Crystal record: LaPdGeN (P4/nmm)

This crystal was derived from LaNiGeN (P4/nmm; itself a constructed crystal) by replacing Ni by Pd.

The geometry is from r2SCAN (VASP, 520 eV cutoff) under symmetry constraints. Values from PBEsol (Quantum ESPRESSO) and the machine-learned potential PET-OMat-S follow a separate relaxation.

Computing times, on virtual CPUs of a shared Intel Xeon server
Method | k-points | One run
r2SCAN (VASP) | 10×10×5 | not given
r2SCAN (GPAW) | 10×10×5 | 14 min on 8 CPUs
PBEsol (Quantum ESPRESSO) | 10×10×5 | not given
PET-OMat-S | n/a | under 1 s on 1 CPU
PBEsol+DMFT (w2dynamics) | 10×10×4 | not given
One run is the wall time to compute the 8-atom cell from scratch, at fixed geometry with those k-points, plus any analysis of its bands, orbitals and charges, which differs between methods. DMFT's k-points and times are for primitive cells, which can have fewer atoms, and one run covers its bands and all the iterations of its loop.

The density of states is a broadened average over interpolated bands, and can be 20% or more from the value at the Fermi level itself.

The crystal is tetragonal, P4/nmm (No. 129, origin choice 1), with a = 3.979 Å, c = 8.871 Å. Its sites are N 2c (0, 1/2, 0.380); Pd 2a (0, 0, 0); Ge 2c (0, 1/2, 0.167); La 2c (1/2, 0, 0.353).

Property | r2SCAN | PBEsol | PET-OMat-S
Formation energy (eV/atom) | −1.067 | −1.009 | −0.963
Volume per atom (Å³) | 17.56 | 17.12 | 17.78
Bulk modulus (GPa) | n/a | n/a | 117
Density of states at E_F (states/eV per atom) | 0.40 | 0.38 | n/a

It has no band gap in r2SCAN. Dynamical mean-field theory (PBEsol+DMFT in w2dynamics; U = 5.2 eV and J = 0.7 eV on Pd d; a static U of 6 eV on N p; no 4f states) describes the paramagnet at 600 K. Such results depend on U and J, and some true Mott insulators stay metals. The paramagnet is a Fermi liquid. It has a mass enhancement of 1.0 and no large unscreened d moment.

At 0 K, PET-OMat-S finds no imaginary vibration in a supercell of 32 atoms.